Relaxed crystal structures

Cd4Se3S (Pmm2), relaxed in r2SCAN+rVV10:
{"group": "Pmm2", "cell": {"a": 4.269, "b": 8.544, "c": 6.033}, "sites": [["Cd", "1a", 0, 0, 0.0237], ["Cd", "1b", 0, 0.5, 0], ["Cd", "2h", 0.5, 0.2423, 0.5], ["S", "1c", 0.5, 0, 0.2553], ["Se", "1d", 0.5, 0.5, 0.257], ["Se", "2g", 0, 0.2446, 0.7562]]}

Zn4Se3S (Pmm2), relaxed in r2SCAN+rVV10:
{"group": "Pmm2", "cell": {"a": 3.939, "b": 7.883, "c": 5.568}, "sites": [["Zn", "1a", 0, 0, 0.0235], ["Zn", "1b", 0, 0.5, 0], ["Zn", "2h", 0.5, 0.2409, 0.4989], ["S", "1c", 0.5, 0, 0.2548], ["Se", "1d", 0.5, 0.5, 0.2565], ["Se", "2g", 0, 0.2447, 0.7556]]}

Hg4TeSe3 (Pmm2), relaxed in r2SCAN+rVV10:
{"group": "Pmm2", "cell": {"a": 4.413, "b": 8.822, "c": 6.238}, "sites": [["Hg", "1a", 0, 0, 0], ["Hg", "1b", 0, 0.5, 0.0441], ["Hg", "2h", 0.5, 0.2576, 0.5384], ["Te", "1c", 0.5, 0, 0.2779], ["Se", "1d", 0.5, 0.5, 0.2826], ["Se", "2g", 0, 0.259, 0.7808]]}
